Relaxed structures from a DFT study of CH3CH(CH3)CH3 adsorbed on N-terminated ε-TaN(10-11)

They can include metastable forms and reference structures, such as a clean host or a free molecule. Learned potentials proposed many of the starting structures, and made any amorphous part.

A slab (C4H10N48Ta48), relaxed in rev-vdW-DF2 with the first 56 atoms held:
110
Lattice="10.7408 0 0 0 10.4199 0 0 0 27.5" pbc="T T F"
N 3.712 1.023 6
N 9.083 3.628 6
N 3.712 6.233 6
N 9.083 8.838 6
Ta 5.541 0 6.553
Ta 0.17 2.605 6.553
Ta 5.541 5.21 6.553
Ta 0.17 7.815 6.553
Ta 2.224 0 6.961
N 7.594 0.559 6.961
Ta 7.594 2.605 6.961
N 2.224 3.164 6.961
Ta 2.224 5.21 6.961
N 7.594 5.769 6.961
Ta 7.594 7.815 6.961
N 2.224 8.374 6.961
Ta 9.648 0 7.369
Ta 4.277 2.605 7.369
Ta 9.648 5.21 7.369
Ta 4.277 7.815 7.369
N 0.735 1.023 7.922
N 6.106 3.628 7.922
N 0.735 6.233 7.922
N 6.106 8.838 7.922
N 5.292 1.023 8.447
N 10.662 3.628 8.447
N 5.292 6.233 8.447
N 10.662 8.838 8.447
Ta 7.12 0 9
Ta 1.75 2.605 9
Ta 7.12 5.21 9
Ta 1.75 7.815 9
Ta 3.803 0 9.408
N 9.174 0.559 9.408
Ta 9.174 2.605 9.408
N 3.803 3.164 9.408
Ta 3.803 5.21 9.408
N 9.174 5.769 9.408
Ta 9.174 7.815 9.408
N 3.803 8.374 9.408
Ta 0.486 0 9.816
Ta 5.857 2.605 9.816
Ta 0.486 5.21 9.816
Ta 5.857 7.815 9.816
N 2.315 1.023 10.369
N 7.685 3.628 10.369
N 2.315 6.233 10.369
N 7.685 8.838 10.369
N 6.872 1.023 10.894
N 1.501 3.628 10.894
N 6.872 6.233 10.894
N 1.501 8.838 10.894
Ta 8.7 0 11.447
Ta 3.33 2.605 11.447
Ta 8.7 5.21 11.447
Ta 3.33 7.815 11.447
Ta 0.017 7.802 11.849
Ta 5.389 10.407 11.85
N 0.008 0.549 11.855
Ta 0.021 2.589 11.852
N 5.376 3.157 11.856
Ta 5.387 5.198 11.853
N 0.014 5.763 11.86
N 5.383 8.368 11.855
Ta 7.435 2.602 12.268
Ta 2.072 5.212 12.271
Ta 7.438 7.813 12.265
Ta 2.064 10.414 12.265
N 3.9 1.021 12.794
N 9.275 3.626 12.797
N 3.906 6.239 12.794
N 9.273 8.837 12.794
N 8.41 1.001 13.339
N 8.415 6.209 13.336
N 3.042 8.815 13.333
N 3.04 3.605 13.353
Ta 10.344 0.019 13.934
Ta 4.975 2.629 13.931
Ta 10.358 5.237 13.935
Ta 4.985 7.832 13.93
Ta 6.859 0 14.272
N 1.631 0.574 14.322
Ta 1.482 2.583 14.253
N 7.005 3.194 14.326
Ta 6.866 5.203 14.264
N 1.628 5.821 14.307
Ta 1.488 7.824 14.267
N 7.005 8.411 14.318
Ta 3.73 0.029 14.592
Ta 9.105 2.634 14.593
Ta 3.73 5.237 14.629
Ta 9.1 7.845 14.595
N 5.393 6.199 15.147
N 5.368 0.989 15.163
N 0.011 3.585 15.155
N 10.737 8.801 15.161
H 3.179 4.123 16.393
H 3.379 5.913 16.95
C 2.976 4.909 17.189
H 1.882 4.981 17.265
H 5.449 3.622 17.462
H 3.322 2.252 17.936
H 5.583 5.289 18.068
C 5.168 4.295 18.291
C 3.647 4.339 18.446
C 3.08 2.951 18.754
H 1.985 2.975 18.868
H 5.642 3.917 19.208
H 3.395 5.018 19.281
H 3.513 2.545 19.68

A slab (C4H10N48Ta48), relaxed in rev-vdW-DF2 with the first 56 atoms held:
110
Lattice="10.7408 0 0 0 10.4199 0 0 0 27.5" pbc="T T F"
N 3.712 1.023 6
N 9.083 3.628 6
N 3.712 6.233 6
N 9.083 8.838 6
Ta 5.541 0 6.553
Ta 0.17 2.605 6.553
Ta 5.541 5.21 6.553
Ta 0.17 7.815 6.553
Ta 2.224 0 6.961
N 7.594 0.559 6.961
Ta 7.594 2.605 6.961
N 2.224 3.164 6.961
Ta 2.224 5.21 6.961
N 7.594 5.769 6.961
Ta 7.594 7.815 6.961
N 2.224 8.374 6.961
Ta 9.648 0 7.369
Ta 4.277 2.605 7.369
Ta 9.648 5.21 7.369
Ta 4.277 7.815 7.369
N 0.735 1.023 7.922
N 6.106 3.628 7.922
N 0.735 6.233 7.922
N 6.106 8.838 7.922
N 5.292 1.023 8.447
N 10.662 3.628 8.447
N 5.292 6.233 8.447
N 10.662 8.838 8.447
Ta 7.12 0 9
Ta 1.75 2.605 9
Ta 7.12 5.21 9
Ta 1.75 7.815 9
Ta 3.803 0 9.408
N 9.174 0.559 9.408
Ta 9.174 2.605 9.408
N 3.803 3.164 9.408
Ta 3.803 5.21 9.408
N 9.174 5.769 9.408
Ta 9.174 7.815 9.408
N 3.803 8.374 9.408
Ta 0.486 0 9.816
Ta 5.857 2.605 9.816
Ta 0.486 5.21 9.816
Ta 5.857 7.815 9.816
N 2.315 1.023 10.369
N 7.685 3.628 10.369
N 2.315 6.233 10.369
N 7.685 8.838 10.369
N 6.872 1.023 10.894
N 1.501 3.628 10.894
N 6.872 6.233 10.894
N 1.501 8.838 10.894
Ta 8.7 0 11.447
Ta 3.33 2.605 11.447
Ta 8.7 5.21 11.447
Ta 3.33 7.815 11.447
Ta 5.388 5.197 11.849
N 0.006 0.552 11.857
Ta 0.017 2.592 11.852
N 5.383 3.158 11.858
N 0.011 5.762 11.856
Ta 0.018 7.801 11.85
N 5.379 8.365 11.855
Ta 5.39 10.405 11.852
Ta 7.443 2.605 12.271
Ta 2.068 5.209 12.265
Ta 7.436 7.811 12.265
Ta 2.064 10.416 12.267
N 3.903 1.021 12.795
N 9.277 3.63 12.798
N 3.904 6.232 12.794
N 9.273 8.836 12.795
N 3.043 3.606 13.335
N 8.412 6.211 13.333
N 3.04 8.815 13.338
N 8.413 1.003 13.353
Ta 10.346 0.023 13.934
Ta 4.98 2.631 13.93
Ta 10.356 5.226 13.931
Ta 4.976 7.835 13.934
N 1.632 0.587 14.324
Ta 1.496 2.598 14.263
N 6.994 3.208 14.306
Ta 6.861 5.215 14.265
N 1.636 5.806 14.317
Ta 1.489 7.814 14.27
N 7.003 8.396 14.322
Ta 6.858 10.405 14.257
Ta 3.732 0.029 14.593
Ta 9.091 2.638 14.639
Ta 3.732 5.241 14.596
Ta 9.1 7.844 14.594
N 0.027 3.593 15.144
N 5.377 0.98 15.151
N 5.371 6.195 15.16
N 10.739 8.799 15.16
H 8.782 1.708 16.63
H 8.569 3.587 16.688
H 6.386 2.377 16.955
C 8.494 2.619 17.237
C 7.087 2.439 17.805
H 7.248 0.266 17.954
H 9.277 2.669 18.011
H 6.738 4.58 18.07
C 6.992 1.13 18.588
C 6.703 3.649 18.657
H 5.97 0.974 18.966
H 5.681 3.539 19.05
H 7.676 1.134 19.452
H 7.385 3.762 19.517

A slab (C4H10N48Ta48), relaxed in rev-vdW-DF2 with the first 56 atoms held:
110
Lattice="10.7408 0 0 0 10.4199 0 0 0 27.5" pbc="T T F"
N 3.712 1.023 6
N 9.083 3.628 6
N 3.712 6.233 6
N 9.083 8.838 6
Ta 5.541 0 6.553
Ta 0.17 2.605 6.553
Ta 5.541 5.21 6.553
Ta 0.17 7.815 6.553
Ta 2.224 0 6.961
N 7.594 0.559 6.961
Ta 7.594 2.605 6.961
N 2.224 3.164 6.961
Ta 2.224 5.21 6.961
N 7.594 5.769 6.961
Ta 7.594 7.815 6.961
N 2.224 8.374 6.961
Ta 9.648 0 7.369
Ta 4.277 2.605 7.369
Ta 9.648 5.21 7.369
Ta 4.277 7.815 7.369
N 0.735 1.023 7.922
N 6.106 3.628 7.922
N 0.735 6.233 7.922
N 6.106 8.838 7.922
N 5.292 1.023 8.447
N 10.662 3.628 8.447
N 5.292 6.233 8.447
N 10.662 8.838 8.447
Ta 7.12 0 9
Ta 1.75 2.605 9
Ta 7.12 5.21 9
Ta 1.75 7.815 9
Ta 3.803 0 9.408
N 9.174 0.559 9.408
Ta 9.174 2.605 9.408
N 3.803 3.164 9.408
Ta 3.803 5.21 9.408
N 9.174 5.769 9.408
Ta 9.174 7.815 9.408
N 3.803 8.374 9.408
Ta 0.486 0 9.816
Ta 5.857 2.605 9.816
Ta 0.486 5.21 9.816
Ta 5.857 7.815 9.816
N 2.315 1.023 10.369
N 7.685 3.628 10.369
N 2.315 6.233 10.369
N 7.685 8.838 10.369
N 6.872 1.023 10.894
N 1.501 3.628 10.894
N 6.872 6.233 10.894
N 1.501 8.838 10.894
Ta 8.7 0 11.447
Ta 3.33 2.605 11.447
Ta 8.7 5.21 11.447
Ta 3.33 7.815 11.447
N 0.009 0.55 11.856
Ta 0.02 2.59 11.852
N 5.378 3.158 11.856
Ta 5.387 5.198 11.852
N 0.012 5.763 11.859
Ta 0.018 7.802 11.85
N 5.381 8.367 11.857
Ta 5.389 10.406 11.85
Ta 7.436 2.603 12.268
Ta 2.07 5.209 12.268
Ta 7.437 7.812 12.267
Ta 2.065 10.415 12.266
N 3.902 1.021 12.794
N 9.275 3.627 12.796
N 3.904 6.237 12.792
N 9.273 8.837 12.795
N 8.41 1 13.339
N 3.039 3.603 13.345
N 8.413 6.209 13.339
N 3.042 8.815 13.336
Ta 10.347 0.022 13.934
Ta 4.979 2.629 13.932
Ta 10.354 5.236 13.934
Ta 4.982 7.835 13.932
N 1.634 0.584 14.323
Ta 1.486 2.593 14.258
N 7.006 3.198 14.324
Ta 6.861 5.207 14.268
N 1.633 5.812 14.311
Ta 1.489 7.818 14.267
N 7.005 8.409 14.321
Ta 6.86 10.418 14.271
Ta 3.731 0.031 14.593
Ta 9.105 2.635 14.593
Ta 3.729 5.236 14.613
Ta 9.102 7.845 14.595
N 5.37 0.989 15.16
N 0.006 3.59 15.156
N 5.378 6.198 15.153
N 0 8.801 15.16
H 3.146 4.472 16.535
H 1.242 5.913 17.313
H 2.75 6.866 17.437
C 3.028 4.706 17.648
H 1.284 3.396 17.677
C 2.215 5.984 17.823
H 4.973 5.676 17.858
H 2.836 2.556 17.965
H 5.016 3.902 18.032
C 2.27 3.481 18.157
C 4.427 4.806 18.249
H 2.024 6.151 18.896
H 2.121 3.57 19.245
H 4.345 4.907 19.343

A slab (C4H10N48Ta48), relaxed in rev-vdW-DF2 with the first 56 atoms held:
110
Lattice="10.7408 0 0 0 10.4199 0 0 0 27.5" pbc="T T F"
N 3.712 1.023 6
N 9.083 3.628 6
N 3.712 6.233 6
N 9.083 8.838 6
Ta 5.541 0 6.553
Ta 0.17 2.605 6.553
Ta 5.541 5.21 6.553
Ta 0.17 7.815 6.553
Ta 2.224 0 6.961
N 7.594 0.559 6.961
Ta 7.594 2.605 6.961
N 2.224 3.164 6.961
Ta 2.224 5.21 6.961
N 7.594 5.769 6.961
Ta 7.594 7.815 6.961
N 2.224 8.374 6.961
Ta 9.648 0 7.369
Ta 4.277 2.605 7.369
Ta 9.648 5.21 7.369
Ta 4.277 7.815 7.369
N 0.735 1.023 7.922
N 6.106 3.628 7.922
N 0.735 6.233 7.922
N 6.106 8.838 7.922
N 5.292 1.023 8.447
N 10.662 3.628 8.447
N 5.292 6.233 8.447
N 10.662 8.838 8.447
Ta 7.12 0 9
Ta 1.75 2.605 9
Ta 7.12 5.21 9
Ta 1.75 7.815 9
Ta 3.803 0 9.408
N 9.174 0.559 9.408
Ta 9.174 2.605 9.408
N 3.803 3.164 9.408
Ta 3.803 5.21 9.408
N 9.174 5.769 9.408
Ta 9.174 7.815 9.408
N 3.803 8.374 9.408
Ta 0.486 0 9.816
Ta 5.857 2.605 9.816
Ta 0.486 5.21 9.816
Ta 5.857 7.815 9.816
N 2.315 1.023 10.369
N 7.685 3.628 10.369
N 2.315 6.233 10.369
N 7.685 8.838 10.369
N 6.872 1.023 10.894
N 1.501 3.628 10.894
N 6.872 6.233 10.894
N 1.501 8.838 10.894
Ta 8.7 0 11.447
Ta 3.33 2.605 11.447
Ta 8.7 5.21 11.447
Ta 3.33 7.815 11.447
Ta 5.387 5.199 11.848
Ta 0.018 7.802 11.85
N 0.007 0.553 11.858
Ta 0.016 2.593 11.852
N 5.385 3.159 11.859
N 0.011 5.762 11.856
N 5.379 8.364 11.856
Ta 5.391 10.405 11.852
Ta 7.444 2.605 12.268
Ta 2.067 5.208 12.266
Ta 7.436 7.81 12.265
Ta 2.065 10.418 12.268
N 3.905 1.022 12.796
N 9.275 3.629 12.799
N 3.902 6.232 12.795
N 9.273 8.836 12.794
N 3.044 3.604 13.336
N 8.413 6.212 13.332
N 3.041 8.816 13.339
N 8.41 0.999 13.352
Ta 10.347 0.024 13.936
Ta 4.984 2.633 13.932
Ta 10.352 5.228 13.93
Ta 4.975 7.835 13.934
N 1.636 0.59 14.324
Ta 1.494 2.6 14.265
N 6.995 3.216 14.292
Ta 6.86 5.22 14.265
N 1.634 5.806 14.318
Ta 1.49 7.814 14.27
N 7.004 8.393 14.323
Ta 6.857 10.401 14.257
Ta 3.737 0.031 14.593
Ta 9.091 2.631 14.637
Ta 3.73 5.239 14.595
Ta 9.102 7.843 14.592
N 0.019 3.596 15.143
N 5.381 0.985 15.156
N 5.367 6.195 15.162
N 0 8.801 15.16
H 7.731 1.971 16.423
H 9.38 2.708 16.924
H 7.499 4.412 16.953
C 8.336 2.457 17.229
H 5.62 2.847 17.471
C 7.611 3.684 17.784
H 8.455 1.661 17.982
C 6.214 3.308 18.275
H 9.434 4.662 18.48
H 5.674 4.198 18.633
C 8.451 4.357 18.869
H 6.274 2.59 19.11
H 7.944 5.253 19.256
H 8.616 3.671 19.716

A slab (C4H10N48Ta48), relaxed in rev-vdW-DF2 with the first 56 atoms held:
110
Lattice="10.7408 0 0 0 10.4199 0 0 0 27.5" pbc="T T F"
N 3.712 1.023 6
N 9.083 3.628 6
N 3.712 6.233 6
N 9.083 8.838 6
Ta 5.541 0 6.553
Ta 0.17 2.605 6.553
Ta 5.541 5.21 6.553
Ta 0.17 7.815 6.553
Ta 2.224 0 6.961
N 7.594 0.559 6.961
Ta 7.594 2.605 6.961
N 2.224 3.164 6.961
Ta 2.224 5.21 6.961
N 7.594 5.769 6.961
Ta 7.594 7.815 6.961
N 2.224 8.374 6.961
Ta 9.648 0 7.369
Ta 4.277 2.605 7.369
Ta 9.648 5.21 7.369
Ta 4.277 7.815 7.369
N 0.735 1.023 7.922
N 6.106 3.628 7.922
N 0.735 6.233 7.922
N 6.106 8.838 7.922
N 5.292 1.023 8.447
N 10.662 3.628 8.447
N 5.292 6.233 8.447
N 10.662 8.838 8.447
Ta 7.12 0 9
Ta 1.75 2.605 9
Ta 7.12 5.21 9
Ta 1.75 7.815 9
Ta 3.803 0 9.408
N 9.174 0.559 9.408
Ta 9.174 2.605 9.408
N 3.803 3.164 9.408
Ta 3.803 5.21 9.408
N 9.174 5.769 9.408
Ta 9.174 7.815 9.408
N 3.803 8.374 9.408
Ta 0.486 0 9.816
Ta 5.857 2.605 9.816
Ta 0.486 5.21 9.816
Ta 5.857 7.815 9.816
N 2.315 1.023 10.369
N 7.685 3.628 10.369
N 2.315 6.233 10.369
N 7.685 8.838 10.369
N 6.872 1.023 10.894
N 1.501 3.628 10.894
N 6.872 6.233 10.894
N 1.501 8.838 10.894
Ta 8.7 0 11.447
Ta 3.33 2.605 11.447
Ta 8.7 5.21 11.447
Ta 3.33 7.815 11.447
N 0.007 0.552 11.856
Ta 0.017 2.593 11.852
N 5.382 3.158 11.859
Ta 5.389 5.197 11.85
N 0.011 5.763 11.856
Ta 0.019 7.802 11.85
N 5.379 8.365 11.856
Ta 5.391 10.405 11.852
Ta 7.44 2.604 12.268
Ta 2.067 5.208 12.267
Ta 7.436 7.81 12.266
Ta 2.066 10.418 12.268
N 3.904 1.022 12.796
N 9.275 3.632 12.792
N 3.903 6.232 12.795
N 9.273 8.836 12.794
N 8.41 0.998 13.345
N 3.043 3.604 13.339
N 8.412 6.21 13.336
N 3.04 8.815 13.339
Ta 10.349 0.024 13.932
Ta 4.984 2.631 13.934
Ta 10.353 5.23 13.932
Ta 4.977 7.837 13.934
N 1.636 0.593 14.324
Ta 1.491 2.602 14.268
N 7.004 3.206 14.312
Ta 6.86 5.213 14.268
N 1.635 5.805 14.321
Ta 1.489 7.814 14.271
N 7.004 8.399 14.323
Ta 6.856 10.408 14.258
Ta 3.735 0.029 14.593
Ta 9.101 2.632 14.612
Ta 3.732 5.24 14.595
Ta 9.101 7.846 14.593
N 5.377 0.985 15.157
N 0.009 3.594 15.153
N 5.371 6.196 15.16
N 0 8.804 15.161
H 8.591 1.842 16.544
H 6.578 3.15 17.287
H 8.012 4.207 17.435
H 6.796 0.64 17.674
C 8.441 2.074 17.654
C 7.534 3.29 17.813
H 10.311 3.18 17.873
H 8.404 10.337 17.977
H 10.475 1.417 18.073
C 7.77 0.798 18.161
C 9.82 2.28 18.27
H 7.315 3.443 18.883
H 7.604 0.88 19.247
H 9.718 2.39 19.362
